Relaxed structures: P42/mnm MgF2(100) on Pnma CaSc2O4(001)

2 cells of MgF2(100) on 1 of CaSc2O4(001), with [001] along [010]; the film is strained by +3.7% and +2.7% in the plane and −3.2% along its normal. The learned potential PET-MAD placed the film on the substrate, for up to three pairs of terminations. DFT then relaxed up to 6 Å on each side of the interface, with the rest of the substrate held and the rest of the film rigid, and the same atoms of each slab alone.

The strained slab of P42/mnm MgF2(100) alone (32 F and 16 Mg atoms), relaxed in r2SCAN+rVV10:
48
Lattice="3.1395 0 0 0 9.4215 0 0 0 30.72" pbc="T T F"
F 2.353 0.005 6.591
F 2.356 4.717 6.591
Mg 0.786 4.137 7.531
Mg 0.783 8.847 7.531
F 2.354 3.056 8.38
F 2.354 7.767 8.38
F 0.784 0.774 8.93
F 0.785 5.485 8.93
Mg 2.354 1.707 9.797
Mg 2.355 6.418 9.798
F 0.784 2.628 10.676
F 0.785 7.339 10.677
F 2.354 0.27 11.155
F 2.354 4.981 11.156
Mg 0.784 4.062 12.038
Mg 0.784 8.773 12.038
F 2.354 3.132 12.901
F 2.354 7.843 12.901
F 0.784 0.783 13.386
F 0.784 5.494 13.386
Mg 2.353 1.707 14.255
Mg 2.353 6.418 14.255
F 0.785 2.634 15.124
F 0.785 7.344 15.124
F 2.354 0.276 15.605
F 2.354 4.987 15.605
Mg 0.784 4.062 16.476
Mg 0.784 8.773 16.476
F 2.354 3.132 17.338
F 2.354 7.843 17.338
F 0.784 0.783 17.824
F 0.784 5.494 17.824
Mg 2.353 1.707 18.692
Mg 2.353 6.418 18.692
F 0.784 2.627 19.57
F 0.784 7.337 19.57
F 2.355 0.275 20.053
F 2.355 4.986 20.053
Mg 0.784 4.064 20.928
Mg 0.784 8.775 20.928
F 2.354 3.127 21.796
F 2.354 7.838 21.796
F 0.785 0.703 22.35
F 0.785 5.414 22.35
Mg 2.351 1.779 23.196
Mg 2.351 6.489 23.196
F 0.782 2.353 24.152
F 0.782 7.063 24.152
